Relaxed structures from a DFT study of an N dangling bond (backed by two Si) near the interface of Si3N4 on the polar faces of GaN

They can include metastable forms and reference structures, such as a clean host or a free molecule. Learned potentials proposed many of the starting structures, and made any amorphous part.

A reaction's end (Ga75H20N146Si50, net moment 1 μB), relaxed in r2SCAN:
291
Lattice="11.4786 0 0 -0.4415 11.4701 0 -0.2932 -0.2245 23.9293" pbc="T T T"
H 7.233 10.306 0.023
N 10.159 1.234 0.448
N 0.024 6.642 0.528
N 9.178 4.405 0.693
N 1.684 0.436 0.845
N 6.992 1.968 0.799
N 3.84 2.716 0.841
N 0.759 3.567 0.848
N 6.128 4.982 0.764
N 2.164 8.862 0.828
N 10.538 9.641 0.782
N 4.301 11.092 0.782
N 3.054 5.779 0.862
N 8.299 7.358 0.928
N 5.261 8.081 0.893
N 7.414 10.406 1.011
Ga 8.737 2.498 1.257
Ga 10.132 7.847 1.343
Ga 9.23 10.974 1.314
Ga 6.527 0.276 1.449
Ga 0.401 1.68 1.366
Ga 5.691 3.173 1.411
Ga 10.948 4.883 1.417
Ga 4.748 6.264 1.413
Ga 1.776 7.032 1.355
Ga 0.838 10.186 1.388
Ga 3.371 0.903 1.456
Ga 2.582 4.088 1.466
Ga 7.841 5.563 1.462
Ga 3.914 9.34 1.492
Ga 6.995 8.618 1.56
N 0.354 1.743 3.341
N 8.794 2.506 3.272
N 10.965 4.837 3.338
N 1.689 7.093 3.344
N 10.103 7.85 3.308
N 9.217 10.94 3.296
N 6.531 0.199 3.402
N 3.472 0.95 3.406
N 5.652 3.263 3.37
N 2.569 4.005 3.408
N 7.872 5.552 3.381
N 4.812 6.319 3.383
N 3.907 9.366 3.411
N 0.812 10.126 3.362
N 6.999 8.615 3.463
Ga 1.68 0.453 3.989
Ga 10.089 1.238 3.993
Ga 7.01 1.999 3.961
Ga 3.899 2.737 4.029
Ga 0.8 3.513 3.997
Ga 9.209 4.27 3.982
Ga 6.099 5.032 4.021
Ga 3.02 5.811 3.981
Ga -0.054 6.607 4.014
Ga 8.349 7.338 4.016
Ga 2.119 8.863 4.019
Ga 10.528 9.649 3.974
Ga 7.454 10.43 4.006
Ga 5.226 8.085 4.057
Ga 4.342 11.159 4.056
N 7.005 1.989 5.932
N 9.213 4.277 5.933
N 3.019 5.808 5.946
N 10.527 9.649 5.935
N 1.686 0.459 5.961
N 10.091 1.225 5.957
N 3.9 2.745 5.979
N 0.807 3.513 5.953
N 6.112 5.035 5.962
N -0.068 6.585 5.961
N 8.341 7.346 5.957
N 5.224 8.097 5.991
N 2.128 8.877 5.968
N 7.452 10.416 5.958
N 4.341 11.161 5.999
Ga 6.558 0.21 6.599
Ga 3.444 0.967 6.622
Ga 0.378 1.734 6.623
Ga 8.761 2.495 6.586
Ga 5.672 3.246 6.593
Ga 2.575 4.026 6.599
Ga 10.978 4.791 6.59
Ga 7.882 5.555 6.563
Ga 4.781 6.302 6.6
Ga 1.71 7.088 6.593
Ga 10.101 7.88 6.601
Ga 7.002 8.627 6.576
Ga 3.892 9.372 6.612
Ga 0.807 10.153 6.62
Ga 9.214 10.913 6.61
N 8.758 2.499 8.538
N 5.666 3.239 8.544
N 10.991 4.792 8.542
N 7.879 5.567 8.5
N 4.787 6.29 8.547
N 1.716 7.09 8.535
N 6.995 8.629 8.52
N 6.546 0.196 8.56
N 3.444 0.968 8.576
N 0.388 1.729 8.596
N 2.576 4.021 8.558
N 10.108 7.906 8.55
N 3.891 9.358 8.551
N 0.816 10.15 8.592
N 9.213 10.91 8.57
Ga 9.204 4.303 9.128
Ga -0.055 6.603 9.138
Ga 8.333 7.356 9.121
Ga 5.234 8.084 9.142
Ga 10.085 1.229 9.195
Ga 6.992 1.98 9.188
Ga 3.896 2.752 9.216
Ga 0.832 3.516 9.241
Ga 6.127 5.019 9.158
Ga 3.012 5.802 9.199
Ga 2.133 8.861 9.223
Ga 7.442 10.398 9.188
Ga 4.317 11.143 9.176
Ga 1.706 0.444 9.283
Ga 10.545 9.681 9.284
N 8.344 7.378 11.036
N 10.063 1.243 11.134
N 9.197 4.342 11.052
N 6.141 4.986 11.109
N 3.005 5.803 11.145
N -0.059 6.636 11.058
N 5.247 8.048 11.078
N 4.277 11.094 11.112
N 6.993 1.961 11.156
N 3.896 2.757 11.171
N 0.828 3.527 11.239
N 2.146 8.833 11.18
N 7.429 10.394 11.156
N 1.718 0.429 11.266
N 10.555 9.743 11.317
Ga 6.476 0.155 11.715
Ga 8.774 2.565 11.696
Ga 10.96 4.868 11.651
Ga 7.871 5.625 11.717
Ga 4.797 6.252 11.707
Ga 10.091 7.899 11.732
Ga 7 8.588 11.706
Ga 5.668 3.218 11.775
Ga 1.675 7.051 11.817
Ga 3.933 9.283 11.751
Ga 3.49 0.965 11.863
Ga 0.35 1.712 11.852
Ga 2.604 4.052 11.922
Ga 9.127 11 11.867
Ga 0.929 10.104 12.011
H 3.768 1.119 13.445
H 0.206 1.515 13.389
N 6.1 -0.014 13.546
N 8.947 2.947 13.548
N 10.793 5.198 13.583
N 8.082 5.775 13.634
N 5.013 6.1 13.603
N 9.998 7.82 13.63
N 6.987 8.281 13.598
N 1.403 7.123 13.74
N 4.061 8.678 13.744
N 2.955 4.266 13.795
N 9.026 -0.014 13.93
N 5.58 3.129 13.864
H -0.015 4.533 14
N 1.566 9.811 13.96
H 6.552 3.376 14.087
Si 9.15 4.569 14.078
H 4.265 9.616 14.125
Si 8.405 7.417 14.155
Si 5.498 7.607 14.197
Si -0.219 6.834 14.262
H 0.446 2.649 14.444
Si 4.559 4.643 14.354
Si 2.385 8.332 14.481
H 9.322 10.958 14.48
Si 5.593 1.319 14.573
Si 6.959 11.165 14.615
Si 8.833 1.706 14.706
N 0.55 3.391 15.142
N 7.254 1.365 15.274
Si 2.175 3.893 15.26
Si 0.89 10.589 15.254
N 1.514 0.798 15.506
N 9.201 4.318 15.745
N 10.666 10.628 15.688
N 3.365 2.728 15.85
N 4.655 0.449 15.906
N 10.093 1.823 15.905
N 5.699 7.643 15.909
N 8.477 7.849 15.868
N 6.596 10.168 15.928
N -0.392 6.775 16.011
N 4.71 4.824 16.086
Si 10.612 3.446 16.164
N 2.808 8.038 16.17
Si -0.109 0.791 16.285
Si 3.014 1.167 16.283
H 9.045 5.109 16.355
N 1.955 5.243 16.385
Si 7.045 8.582 16.445
Si 9.816 7.576 16.913
Si 4.379 7.922 16.901
N 1.292 10.024 16.894
Si 5.278 10.859 16.92
Si 4.535 3.334 16.983
H 6.421 2.057 17.067
Si 0.499 5.729 17.134
Si 3.447 5.389 17.198
Si -0.358 10.187 17.311
N 4.256 9.572 17.53
N 11.071 4.189 17.606
Si 2.519 9.17 17.6
N 5.692 2.353 17.722
N 2.585 1.35 17.93
H 6.826 6.055 17.852
N -0.145 0.308 18.007
N 10.32 8.899 17.966
N 9.419 6.435 18.118
N 4.065 6.691 18.1
N 6.861 0.116 18.177
N 3.494 4.001 18.2
N 7.096 8.767 18.156
H 2.049 0.606 18.353
H 8.754 2.103 18.614
N 0.617 6.708 18.563
Si 7.946 5.984 18.804
Si 2.672 2.729 18.941
Si 7.383 10.359 18.886
Si 10.059 3.858 19.044
N 9.634 2.18 19.118
Si 5.911 1.267 19.155
N 8.355 4.412 19.334
N 2.105 8.849 19.323
Si 10.369 0.668 19.428
Si 10.604 6.47 19.393
N 8.992 10.651 19.517
Si 6.521 8.13 19.721
Si 10.146 9.286 19.674
Si 4.291 6.278 19.826
Si 1.594 7.266 19.894
N 4.979 -0.08 19.955
N 1.318 3.035 19.985
N 3.832 2.286 20.107
N 10.922 4.929 20.08
N 5.441 4.898 20.169
N 7.546 6.885 20.247
N 2.582 5.885 20.294
N 4.915 7.915 20.272
N 6.649 9.755 20.323
N 6.405 2.461 20.374
Si 7.122 4.019 20.438
N 9.987 7.738 20.379
N 2.147 0.31 20.523
Si 1.121 4.67 20.636
N -0.022 9.905 20.599
Si 1.708 10.042 20.6
Si 3.779 0.731 20.796
Si 4.901 3.362 20.754
Si 4.787 9.729 20.807
N 10.991 0.944 21.14
Si 1.137 1.597 21.061
H -0.378 10.72 21.111
N 0.615 7.235 21.396
Si 8.711 7.368 21.495
N 3.142 9.856 21.684
Si 7.268 10.094 21.921
N 8.367 0.284 22.151
N 7.36 4.289 22.177
N 0.769 4.829 22.348
N 8.219 8.749 22.323
N 4.513 3.633 22.411
N 9.527 6.009 22.369
N 5.536 10.14 22.409
H 7.566 0.824 22.499
N 4.082 0.933 22.474
Si 9.807 1.257 22.505
N 1.676 2.297 22.549
N 10.12 3.031 22.531
H 5.497 6.117 22.563
Si -0.199 6.236 22.622
Si 8.96 4.38 22.847
Si 5.784 4.718 22.943
Si 3.429 2.399 23.05
Si 4.053 10.82 22.961
Si 0.381 3.347 23.058
H 1.928 8.656 23.736
H 10.19 9.398 23.689
H 7.947 7.284 23.847
H 5.007 7.912 23.803

A reaction's end (Ga75H22N146Si50, net moment 1 μB), relaxed in HSE06:
293
Lattice="11.4786 0 0 -0.4415 11.4701 0 -0.2932 -0.2245 23.9293" pbc="T T T"
H 7.252 10.305 0.023
N 10.166 1.233 0.449
N 0.023 6.645 0.523
N 9.182 4.406 0.686
N 6.996 1.967 0.818
N 3.844 2.716 0.837
N 0.762 3.57 0.843
N 6.13 4.983 0.758
N 10.539 9.642 0.824
N 4.305 11.087 0.772
N 1.688 0.441 0.926
N 3.054 5.78 0.884
N 8.304 7.36 0.93
N 5.264 8.081 0.902
N 2.163 8.864 0.864
N 7.419 10.404 1.011
Ga 8.741 2.499 1.255
Ga 9.231 10.977 1.329
Ga 6.531 0.271 1.449
Ga 0.398 1.693 1.381
Ga 5.694 3.176 1.411
Ga 10.951 4.885 1.411
Ga 4.752 6.264 1.417
Ga 1.775 7.032 1.365
Ga 10.132 7.845 1.357
Ga 0.837 10.181 1.446
Ga 3.39 0.908 1.468
Ga 2.584 4.085 1.468
Ga 7.843 5.564 1.457
Ga 3.919 9.341 1.503
Ga 6.999 8.618 1.564
N 8.798 2.507 3.273
N 10.966 4.838 3.334
N 10.104 7.848 3.32
N 9.218 10.942 3.309
N 6.533 0.196 3.403
N 3.482 0.951 3.417
N 0.35 1.749 3.354
N 5.654 3.264 3.371
N 2.57 4.002 3.41
N 7.874 5.552 3.378
N 4.816 6.319 3.387
N 1.689 7.091 3.354
N 3.911 9.367 3.421
N 0.813 10.124 3.4
N 7.003 8.614 3.467
Ga 1.684 0.46 3.993
Ga 10.088 1.24 4.002
Ga 7.012 1.997 3.957
Ga 3.903 2.738 4.034
Ga 0.801 3.517 4.002
Ga 9.211 4.271 3.98
Ga 6.102 5.032 4.021
Ga 3.023 5.808 3.98
Ga -0.054 6.604 4.021
Ga 8.35 7.335 4.02
Ga 2.125 8.859 4.034
Ga 10.524 9.648 3.99
Ga 7.455 10.429 4.013
Ga 5.23 8.084 4.062
Ga 4.347 11.158 4.065
N 7.007 1.987 5.93
N 9.214 4.276 5.933
N 3.021 5.806 5.947
N 10.525 9.647 5.946
N 1.688 0.46 5.966
N 10.091 1.224 5.964
N 3.902 2.744 5.982
N 0.808 3.514 5.957
N 6.115 5.033 5.962
N -0.067 6.583 5.966
N 8.342 7.344 5.96
N 5.227 8.095 5.995
N 2.131 8.873 5.979
N 7.453 10.414 5.963
N 4.344 11.159 6.006
Ga 6.56 0.209 6.602
Ga 3.446 0.966 6.624
Ga 0.379 1.733 6.625
Ga 8.761 2.494 6.586
Ga 5.674 3.244 6.592
Ga 2.577 4.025 6.6
Ga 10.978 4.789 6.593
Ga 7.883 5.553 6.565
Ga 4.783 6.299 6.6
Ga 1.712 7.083 6.597
Ga 10.101 7.877 6.606
Ga 7.003 8.624 6.58
Ga 3.896 9.37 6.617
Ga 0.808 10.152 6.621
Ga 9.213 10.911 6.616
N 8.757 2.496 8.538
N 5.667 3.235 8.543
N 10.991 4.789 8.543
N 7.879 5.564 8.501
N 4.788 6.287 8.546
N 1.716 7.086 8.537
N 6.996 8.626 8.523
N 6.548 0.193 8.563
N 3.446 0.965 8.578
N 0.388 1.727 8.596
N 2.577 4.018 8.558
N 10.108 7.902 8.554
N 3.893 9.354 8.555
N 0.816 10.146 8.592
N 9.213 10.907 8.575
Ga 9.204 4.299 9.127
Ga -0.055 6.599 9.139
Ga 8.333 7.352 9.121
Ga 5.234 8.079 9.142
Ga 10.086 1.227 9.192
Ga 6.992 1.978 9.187
Ga 3.897 2.749 9.214
Ga 0.834 3.513 9.239
Ga 6.127 5.015 9.156
Ga 3.013 5.798 9.199
Ga 2.133 8.857 9.22
Ga 7.442 10.395 9.191
Ga 4.319 11.139 9.177
Ga 1.706 0.44 9.28
Ga 10.545 9.677 9.285
N 9.198 4.336 11.049
N 8.343 7.373 11.035
N 10.063 1.239 11.131
N 6.141 4.979 11.107
N 3.005 5.8 11.144
N -0.061 6.631 11.058
N 5.247 8.041 11.078
N 4.279 11.087 11.113
N 6.992 1.958 11.154
N 3.896 2.753 11.168
N 0.829 3.525 11.233
N 2.145 8.829 11.177
N 7.428 10.39 11.16
N 1.717 0.423 11.26
N 10.553 9.738 11.317
Ga 10.96 4.862 11.647
Ga 6.475 0.153 11.716
Ga 8.773 2.56 11.691
Ga 7.871 5.618 11.712
Ga 4.798 6.245 11.706
Ga 10.089 7.893 11.73
Ga 6.998 8.581 11.705
Ga 3.931 9.275 11.746
Ga 0.352 1.709 11.842
Ga 5.666 3.212 11.773
Ga 1.674 7.048 11.813
Ga 3.49 0.958 11.858
Ga 2.606 4.049 11.918
Ga 9.127 10.998 11.862
Ga 0.929 10.101 12.004
H 3.745 1.11 13.442
H 0.21 1.514 13.385
N 6.106 0.004 13.549
N 8.944 2.943 13.542
N 10.795 5.188 13.579
N 8.083 5.762 13.626
N 5.016 6.086 13.601
N 9.991 7.805 13.626
N 6.983 8.266 13.594
N 1.395 7.124 13.736
N 4.058 8.666 13.738
N 2.953 4.266 13.794
N 9.026 -0.008 13.931
N 5.577 3.121 13.87
H -0.017 4.526 14.001
N 1.568 9.807 13.953
H 6.547 3.374 14.089
Si 9.154 4.562 14.07
Si 8.398 7.4 14.148
H 4.265 9.599 14.123
Si 5.495 7.595 14.191
Si -0.224 6.824 14.254
Si 4.553 4.634 14.357
H 0.456 2.648 14.452
Si 2.382 8.329 14.475
H 9.322 10.969 14.481
Si 5.607 1.33 14.582
Si 6.961 11.175 14.616
Si 8.839 1.709 14.704
N 0.557 3.391 15.146
Si 0.9 10.591 15.247
N 7.262 1.368 15.281
Si 2.18 3.899 15.264
N 1.527 0.797 15.503
N 9.205 4.311 15.735
N 10.678 10.637 15.668
N 3.369 2.736 15.847
N 4.662 0.464 15.902
N 10.105 1.827 15.893
N 5.697 7.639 15.901
N 8.466 7.831 15.858
N 6.597 10.168 15.921
N -0.399 6.76 15.999
N 4.702 4.825 16.087
Si 10.616 3.447 16.158
N 2.809 8.035 16.163
Si -0.097 0.795 16.27
Si 3.022 1.175 16.28
H 9.043 5.097 16.347
N 1.951 5.243 16.39
Si 7.041 8.58 16.432
Si 9.808 7.561 16.892
Si 4.381 7.923 16.894
N 1.29 10.02 16.884
Si 5.28 10.864 16.91
Si 4.532 3.337 16.983
H 6.412 2.05 17.063
Si 0.489 5.727 17.13
Si 3.443 5.391 17.198
Si -0.36 10.189 17.292
N 4.254 9.575 17.507
N 11.066 4.195 17.601
Si 2.522 9.165 17.579
N 5.687 2.352 17.717
N 2.582 1.36 17.924
H 6.826 6.059 17.857
N 10.301 8.894 17.917
N -0.146 0.31 17.984
N 9.422 6.431 18.113
N 4.065 6.694 18.095
N 7.089 8.769 18.144
N 6.847 0.12 18.167
N 3.499 4.006 18.205
H 2.036 0.62 18.337
H 8.754 2.114 18.638
N 0.612 6.717 18.551
Si 7.951 5.986 18.804
Si 2.681 2.729 18.943
Si 7.372 10.363 18.868
Si 10.064 3.865 19.04
Si 5.899 1.276 19.148
N 9.649 2.187 19.111
N 8.361 4.416 19.337
N 2.135 8.838 19.3
Si 10.376 0.666 19.411
Si 10.607 6.476 19.388
N 8.984 10.654 19.483
Si 10.128 9.281 19.61
Si 6.524 8.13 19.71
Si 4.291 6.283 19.817
N 4.989 -0.076 19.949
Si 1.596 7.27 19.873
N 1.331 3.044 19.988
N 3.845 2.278 20.1
N 10.932 4.936 20.074
N 5.441 4.904 20.176
N 7.553 6.889 20.24
N 2.578 5.893 20.286
N 4.921 7.918 20.26
N 6.651 9.756 20.311
N 6.408 2.472 20.363
Si 7.12 4.032 20.435
N 9.997 7.752 20.371
N -0.008 9.937 20.429
N 2.153 0.319 20.51
Si 1.722 10.051 20.547
Si 1.129 4.682 20.631
Si 3.785 0.722 20.797
Si 4.906 3.361 20.751
Si 4.795 9.735 20.792
H -0.373 10.718 20.982
N 10.998 0.939 21.132
Si 1.142 1.603 21.052
N 0.603 7.247 21.381
Si 8.717 7.376 21.482
N 3.156 9.874 21.645
Si 7.275 10.092 21.909
N 8.38 0.277 22.148
N 7.363 4.291 22.174
N 0.771 4.833 22.342
N 8.22 8.748 22.316
N 4.516 3.626 22.407
N 9.528 6.012 22.359
N 5.543 10.141 22.395
H 7.575 0.824 22.469
N 4.08 0.93 22.474
Si 9.817 1.253 22.502
N 1.676 2.292 22.549
N 10.124 3.028 22.53
H 5.49 6.112 22.559
Si -0.204 6.233 22.615
H 0.522 9.984 22.667
Si 8.964 4.381 22.842
Si 5.785 4.715 22.936
Si 4.062 10.817 22.948
Si 3.432 2.397 23.046
H 0.723 10.604 23.047
Si 0.382 3.348 23.051
H 10.212 9.407 23.734
H 5.01 7.914 23.814
H 1.909 8.675 23.775
H 7.961 7.292 23.85

A reaction's end (Ga75H22N146Si50, net moment 1 μB), relaxed in HSE06:
293
Lattice="11.4786 0 0 -0.4415 11.4701 0 -0.2932 -0.2245 23.9293" pbc="T T T"
H 7.204 10.368 0.029
N 0.023 6.622 0.528
N 10.06 1.271 0.66
N 9.17 4.403 0.694
N 6.958 1.967 0.84
N 3.817 2.712 0.821
N 0.762 3.55 0.824
N 6.119 4.976 0.762
N 10.512 9.654 0.817
N 4.285 11.085 0.769
N 1.657 0.434 0.899
N 3.042 5.772 0.885
N 8.294 7.342 0.932
N 5.242 8.073 0.898
N 2.138 8.861 0.855
N 7.4 10.391 1.018
Ga 8.7 2.491 1.323
Ga 0.353 1.675 1.388
Ga 5.659 3.17 1.417
Ga 10.945 4.846 1.41
Ga 4.738 6.253 1.42
Ga 1.77 7.025 1.371
Ga 10.142 7.827 1.353
Ga 9.2 11.009 1.401
Ga 6.507 0.273 1.472
Ga 3.353 0.908 1.458
Ga 2.561 4.075 1.461
Ga 7.834 5.538 1.481
Ga 3.896 9.339 1.497
Ga 0.83 10.192 1.453
Ga 6.974 8.606 1.559
N 8.759 2.516 3.337
N 10.952 4.827 3.337
N 10.094 7.845 3.308
N 6.516 0.191 3.42
N 3.464 0.948 3.412
N 0.34 1.743 3.375
N 5.63 3.263 3.379
N 2.553 3.999 3.408
N 7.86 5.547 3.395
N 4.803 6.314 3.389
N 1.677 7.088 3.357
N 3.896 9.362 3.416
N 0.801 10.121 3.406
N 9.197 10.924 3.358
N 6.989 8.607 3.461
Ga 1.669 0.459 4.003
Ga 10.07 1.243 4.014
Ga 6.984 1.998 3.983
Ga 3.882 2.734 4.037
Ga 0.789 3.509 4.009
Ga 9.198 4.271 4.006
Ga 6.086 5.027 4.031
Ga 3.01 5.801 3.98
Ga -0.065 6.593 4.017
Ga 8.338 7.333 4.021
Ga 2.112 8.855 4.036
Ga 10.515 9.64 4.005
Ga 7.433 10.42 4.032
Ga 5.215 8.08 4.061
Ga 4.326 11.156 4.067
N 3.012 5.803 5.947
N 1.679 0.456 5.975
N 10.081 1.222 5.978
N 6.989 1.984 5.952
N 3.889 2.741 5.986
N 0.799 3.513 5.965
N 9.207 4.28 5.953
N 6.105 5.032 5.97
N -0.077 6.581 5.964
N 8.334 7.345 5.96
N 5.218 8.093 5.994
N 2.123 8.871 5.981
N 10.519 9.642 5.957
N 7.438 10.41 5.978
N 4.33 11.157 6.008
Ga 6.545 0.206 6.611
Ga 3.436 0.964 6.63
Ga 0.37 1.732 6.63
Ga 8.75 2.493 6.593
Ga 5.659 3.244 6.601
Ga 2.567 4.023 6.604
Ga 10.972 4.789 6.6
Ga 7.874 5.554 6.571
Ga 4.773 6.298 6.601
Ga 1.703 7.081 6.595
Ga 10.094 7.873 6.61
Ga 6.994 8.62 6.585
Ga 3.887 9.368 6.618
Ga 0.802 10.149 6.628
Ga 9.204 10.909 6.619
N 8.752 2.498 8.544
N 5.66 3.238 8.549
N 10.989 4.791 8.55
N 7.874 5.567 8.505
N 4.783 6.288 8.547
N 1.712 7.085 8.535
N 6.993 8.624 8.526
N 6.541 0.192 8.569
N 3.442 0.965 8.584
N 0.385 1.728 8.602
N 2.573 4.018 8.561
N 10.104 7.901 8.557
N 3.89 9.355 8.555
N 0.813 10.147 8.597
N 9.209 10.907 8.578
Ga 9.2 4.302 9.128
Ga -0.057 6.6 9.141
Ga 8.33 7.353 9.126
Ga 5.231 8.08 9.142
Ga 10.082 1.228 9.193
Ga 6.987 1.978 9.187
Ga 3.892 2.749 9.218
Ga 0.831 3.514 9.242
Ga 6.123 5.017 9.158
Ga 3.01 5.799 9.198
Ga 2.131 8.856 9.218
Ga 7.439 10.396 9.19
Ga 4.314 11.139 9.181
Ga 1.702 0.442 9.284
Ga 10.542 9.678 9.285
N 9.2 4.343 11.05
N 8.346 7.376 11.039
N 10.063 1.244 11.132
N 6.144 4.982 11.107
N 3.009 5.803 11.142
N -0.058 6.634 11.059
N 5.25 8.045 11.076
N 4.279 11.089 11.116
N 6.992 1.96 11.152
N 3.896 2.755 11.171
N 0.832 3.53 11.237
N 2.15 8.828 11.171
N 7.431 10.393 11.157
N 1.718 0.427 11.264
N 10.555 9.741 11.316
Ga 10.962 4.866 11.648
Ga 6.478 0.156 11.712
Ga 8.772 2.566 11.685
Ga 7.873 5.622 11.715
Ga 4.801 6.251 11.7
Ga 10.094 7.896 11.729
Ga 7.002 8.586 11.702
Ga 3.933 9.277 11.745
Ga 0.352 1.714 11.843
Ga 5.668 3.215 11.768
Ga 1.678 7.05 11.811
Ga 3.491 0.961 11.862
Ga 2.61 4.054 11.917
Ga 9.129 11.002 11.859
Ga 0.935 10.1 11.995
H 3.759 1.118 13.444
H 0.202 1.532 13.386
N 6.118 0.009 13.546
N 8.939 2.957 13.533
N 10.803 5.195 13.582
N 8.092 5.773 13.63
N 5.034 6.095 13.591
N 10.004 7.811 13.625
N 6.995 8.278 13.592
N 1.408 7.122 13.734
N 4.073 8.666 13.735
N 2.969 4.282 13.789
N 9.034 -0.002 13.92
N 5.594 3.127 13.86
N 1.603 9.802 13.929
H -0.006 4.535 14
H 6.566 3.378 14.07
Si 9.161 4.57 14.071
Si 8.41 7.412 14.144
H 4.274 9.6 14.118
Si 5.509 7.601 14.185
Si 4.574 4.643 14.344
Si -0.211 6.831 14.255
H 0.483 2.671 14.444
Si 2.399 8.325 14.469
H 9.34 10.976 14.463
Si 5.625 1.338 14.574
Si 6.974 11.181 14.612
Si 8.852 1.717 14.688
N 0.585 3.403 15.149
Si 0.937 10.594 15.215
N 7.279 1.374 15.275
Si 2.204 3.918 15.262
N 1.563 0.802 15.457
N 10.71 10.64 15.604
N 9.221 4.318 15.737
N 3.4 2.752 15.832
N 4.68 0.472 15.892
N 10.135 1.841 15.852
N 5.706 7.649 15.896
N 8.479 7.854 15.85
N 6.606 10.178 15.921
N -0.375 6.785 16.003
N 4.735 4.841 16.07
Si -0.067 0.802 16.205
Si 10.639 3.46 16.155
N 2.82 8.035 16.161
Si 3.046 1.187 16.251
H 9.072 5.112 16.343
N 1.98 5.258 16.397
Si 7.048 8.59 16.424
Si 9.822 7.583 16.882
Si 4.392 7.936 16.89
N 1.305 10.026 16.86
Si 5.287 10.873 16.909
Si 4.575 3.349 16.96
H 6.449 2.046 17.053
Si 0.519 5.755 17.137
Si 3.48 5.401 17.186
Si -0.353 10.202 17.236
N 4.255 9.583 17.507
N 11.09 4.234 17.588
Si 2.521 9.168 17.578
N 5.725 2.363 17.7
H 6.814 6.068 17.842
N -0.13 0.32 17.907
N 2.598 1.372 17.888
N 10.323 8.922 17.904
N 9.412 6.443 18.085
N 4.092 6.704 18.092
N 7.09 8.775 18.14
N 6.842 0.122 18.168
N 3.555 4.016 18.186
H 2.044 0.64 18.304
H 8.739 2.187 18.479
N 0.625 6.754 18.572
Si 7.941 6 18.785
Si 2.735 2.737 18.904
Si 7.389 10.376 18.857
N 9.629 2.234 18.962
Si 10.07 3.903 19.011
Si 5.894 1.292 19.147
Si 10.383 0.738 19.304
N 8.373 4.453 19.347
N 2.125 8.854 19.318
Si 10.596 6.513 19.357
N 9 10.7 19.437
Si 10.131 9.328 19.599
Si 6.508 8.142 19.691
Si 4.294 6.274 19.811
N 1.4 3.071 19.939
Si 1.623 7.273 19.922
N 5.007 -0.099 19.954
N 3.921 2.251 20.035
N 10.953 4.973 20.056
N 5.45 4.906 20.177
N 7.501 6.878 20.241
N 2.587 5.877 20.263
N 9.914 7.793 20.294
N 4.912 7.934 20.259
N 6.691 9.749 20.315
N 6.438 2.476 20.364
Si 7.138 4.038 20.44
N 2.18 0.324 20.457
Si 1.16 4.663 20.603
N -0.021 9.911 20.575
Si 1.724 10.075 20.554
Si 4.928 3.357 20.747
Si 3.803 0.718 20.778
Si 4.77 9.728 20.791
N 11.032 1.015 20.903
Si 1.15 1.616 20.965
H -0.361 10.793 20.992
Si 8.729 7.292 21.401
N 0.701 7.354 21.533
H 0.162 8.218 21.492
N 3.139 9.876 21.665
Si 7.217 10.19 21.893
N 8.428 0.249 22.212
N 7.37 4.301 22.178
N 0.779 4.808 22.31
N 9.547 6.018 22.348
N 8.185 8.741 22.283
N 4.513 3.622 22.394
N 5.527 10.154 22.388
N 4.081 0.937 22.455
H 7.666 0.857 22.53
N 1.682 2.286 22.487
N 10.136 2.993 22.545
Si 9.992 1.133 22.578
H 5.491 6.105 22.564
Si -0.149 6.215 22.633
Si 8.977 4.337 22.849
Si 5.784 4.705 22.938
Si 3.409 2.396 23.027
Si 0.371 3.31 23.024
Si 4.037 10.83 22.951
H 8.697 8.854 23.147
H 10.345 9.55 23.742
H 4.978 7.895 23.809
H 1.889 8.656 23.765
H 7.917 7.115 23.85
